Relaxed crystal structures

LiYZn17 (R3m), relaxed in r2SCAN:
{"group": "R3m", "cell": {"a": 8.822, "c": 12.954}, "sites": [["Li", "3a", 0, 0, -0.0077], ["Y", "3a", 0, 0, 0.3066], ["Zn", "3a", 0, 0, 0.5454], ["Zn", "3a", 0, 0, 0.7465], ["Zn", "9b", 0.1618, 0.8382, 0.1301], ["Zn", "9b", 0.1636, 0.8364, 0.4739], ["Zn", "9b", 0.1698, 0.8302, 0.8237], ["Zn", "18c", 0.0046, 0.3031, 0.643]]}

CaDyZn17 (R3m), relaxed in r2SCAN:
{"group": "R3m", "cell": {"a": 8.879, "c": 13.003}, "sites": [["Ca", "3a", 0, 0, 0.0009], ["Dy", "3a", 0, 0, 0.3276], ["Zn", "3a", 0, 0, 0.563], ["Zn", "3a", 0, 0, 0.7619], ["Zn", "9b", 0.1638, 0.8362, 0.1506], ["Zn", "9b", 0.1664, 0.8336, 0.4963], ["Zn", "9b", 0.1716, 0.8284, 0.8434], ["Zn", "18c", 0.0377, 0.371, 0.3303]]}

NaYZn17 (R3m), relaxed in r2SCAN:
{"group": "R3m", "cell": {"a": 8.873, "c": 12.993}, "sites": [["Na", "3a", 0, 0, -0.0006], ["Y", "3a", 0, 0, 0.3218], ["Zn", "3a", 0, 0, 0.5588], ["Zn", "3a", 0, 0, 0.7582], ["Zn", "9b", 0.1637, 0.8363, 0.1452], ["Zn", "9b", 0.1648, 0.8352, 0.4901], ["Zn", "9b", 0.1707, 0.8293, 0.8385], ["Zn", "18c", 0.0022, 0.2986, 0.6583]]}

KYMg17 (R3m), relaxed in r2SCAN:
{"group": "R3m", "cell": {"a": 10.391, "c": 15.328}, "sites": [["K", "3a", 0, 0, 0.0031], ["Y", "3a", 0, 0, 0.3339], ["Mg", "3a", 0, 0, 0.5621], ["Mg", "3a", 0, 0, 0.7595], ["Mg", "9b", 0.165, 0.835, 0.4948], ["Mg", "9b", 0.1687, 0.8313, 0.1488], ["Mg", "9b", 0.1723, 0.8277, 0.8449], ["Mg", "18c", 0.0361, 0.3656, 0.3293]]}

YZrZn17 (R3m), relaxed in r2SCAN:
{"group": "R3m", "cell": {"a": 8.778, "c": 12.856}, "sites": [["Y", "3a", 0, 0, -0.0005], ["Zr", "3a", 0, 0, 0.3318], ["Zn", "3a", 0, 0, 0.5608], ["Zn", "3a", 0, 0, 0.7608], ["Zn", "9b", 0.1652, 0.8348, 0.1489], ["Zn", "9b", 0.169, 0.831, 0.4986], ["Zn", "9b", 0.1753, 0.8247, 0.8451], ["Zn", "18c", 0.0358, 0.367, 0.331]]}

YThZn17 (R3m), relaxed in r2SCAN:
{"group": "R3m", "cell": {"a": 8.915, "c": 13.012}, "sites": [["Y", "3a", 0, 0, -0.0004], ["Th", "3a", 0, 0, 0.3267], ["Zn", "3a", 0, 0, 0.5663], ["Zn", "3a", 0, 0, 0.764], ["Zn", "9b", 0.1621, 0.8379, 0.1503], ["Zn", "9b", 0.1663, 0.8337, 0.4967], ["Zn", "9b", 0.1694, 0.8306, 0.8435], ["Zn", "18c", 0.0399, 0.3752, 0.3305]]}

BaYMg17 (R3m), relaxed in LDA:
{"group": "R3m", "cell": {"a": 10.189, "c": 15.073}, "sites": [["Ba", "3a", 0, 0, -0.0002], ["Y", "3a", 0, 0, 0.3358], ["Mg", "3a", 0, 0, 0.562], ["Mg", "3a", 0, 0, 0.7594], ["Mg", "9b", 0.1681, 0.8319, 0.4974], ["Mg", "9b", 0.1696, 0.8304, 0.1478], ["Mg", "9b", 0.1751, 0.8249, 0.8448], ["Mg", "18c", 0.0357, 0.3646, 0.3301]]}
